Relaxed structures from a DFT study of these cases:
- dichlorobis(cyclopentadienyl)hafnium adsorbed on Si(100)-(2×1), with one H on each dimer atom
- the reaction Si-H* + HfCp2Cl2 → Si-Cl* + HfH(C5H5)2Cl (HfCp2Cl2 = dichlorobis(cyclopentadienyl)hafnium) on Si(100)-(2×1), with one H on each dimer atom
- the reaction Si-H* + HfCp2Cl2 → Si-Hf(C5H5)Cl2* + CpH (HfCp2Cl2 = dichlorobis(cyclopentadienyl)hafnium) on Si(100)-(2×1), with one H on each dimer atom
- the reaction HfCp2Cl2 → Hf(C5H5)2Cl* + Cl* (opening one of the surface's Si-Si bonds; HfCp2Cl2 = dichlorobis(cyclopentadienyl)hafnium) on Si(100)-(2×1), with one H on each dimer atom

They can include metastable forms and reference structures, such as a clean host or a free molecule. Learned potentials proposed many of the starting structures, and made any amorphous part.

A slab (C10Cl2H34HfSi56), relaxed in r2SCAN+rVV10 with the first 32 atoms held:
103
Lattice="10.8715 0 0 0 10.8715 0 0 0 32.5" pbc="T T F"
H 0.806 0.806 6.006
H 6.239 0.804 6
H 1.912 1.912 6.006
H 7.35 1.914 6
H 3.524 3.524 6.006
H 8.957 3.522 6
H 4.63 4.63 6.006
H 10.068 4.632 6
H 0.804 6.239 6
H 6.242 6.242 6.006
H 7.348 7.348 6.006
H 1.914 7.35 6
H 3.522 8.957 6
H 8.959 8.959 6.006
H 4.632 10.068 6
H 10.066 10.066 6.006
Si 0 0 6.928
Si 5.436 0 6.928
Si 2.718 2.718 6.928
Si 8.154 2.718 6.928
Si 0 5.436 6.928
Si 5.436 5.436 6.928
Si 2.718 8.154 6.928
Si 8.154 8.154 6.928
Si 4.077 1.359 8.287
Si 9.513 1.359 8.287
Si 1.359 4.077 8.287
Si 6.795 4.077 8.287
Si 4.077 6.795 8.287
Si 9.513 6.795 8.287
Si 1.359 9.513 8.287
Si 6.795 9.513 8.287
Si 8.132 0.023 9.643
Si 5.459 2.697 9.643
Si 10.849 2.739 9.644
Si 8.175 5.413 9.644
Si 2.695 5.462 9.644
Si 0.027 8.131 9.643
Si 5.41 8.176 9.644
Si 2.741 10.846 9.644
Si 1.358 1.354 10.919
Si 4.078 4.082 10.917
Si 6.79 6.793 10.919
Si 9.518 9.514 10.916
Si 6.794 1.359 11.08
Si 9.514 4.079 11.082
Si 1.364 6.8 11.088
Si 4.07 9.506 11.088
Si 2.72 2.717 12.223
Si 5.429 5.441 12.244
Si 8.155 8.155 12.221
Si 0.005 10.865 12.243
Si 8.154 2.719 12.479
Si 0.004 5.44 12.481
Si 2.716 8.152 12.507
Si 5.432 10.869 12.474
Si 9.585 1.285 13.721
Si 4.001 1.433 13.712
Si 1.439 4 13.714
Si 6.72 4.15 13.722
Si 9.437 6.876 13.715
Si 6.871 9.439 13.705
Si 4.15 6.716 13.756
Si 1.28 9.587 13.754
Si 2.213 0.523 14.94
Si 0.506 2.216 14.933
Si 4.938 3.208 14.938
Si 3.231 4.901 14.947
Si 7.653 5.943 14.932
Si 5.961 7.652 14.933
Si 10.338 8.669 14.947
Si 8.643 10.374 14.936
H 2.616 0.199 16.336
H 0.133 2.597 16.331
H 5.312 2.826 16.333
H 8.03 5.573 16.332
H 5.641 8.062 16.327
H 8.257 10.746 16.331
H 2.841 5.215 16.352
H 10.653 8.282 16.352
Cl 2.666 8.097 16.971
H 4.775 6.163 17.717
H 1.497 0.179 18.333
Cl 5.005 10.467 18.401
C 4.794 6.577 18.712
H 6.552 7.926 18.657
H 0.372 8.664 18.777
Hf 3.519 8.729 19.116
C 5.728 7.5 19.207
C 1.649 10.432 19.204
C 1.055 9.17 19.439
H 2.978 5.677 19.64
C 3.832 6.331 19.726
C 2.506 10.719 20.289
H 3.125 0.725 20.388
C 5.358 7.832 20.538
C 1.566 8.663 20.651
C 4.206 7.082 20.865
H 1.307 7.717 21.099
H 5.871 8.53 21.182
C 2.472 9.626 21.179
H 3.688 7.097 21.811
H 3.023 9.543 22.103
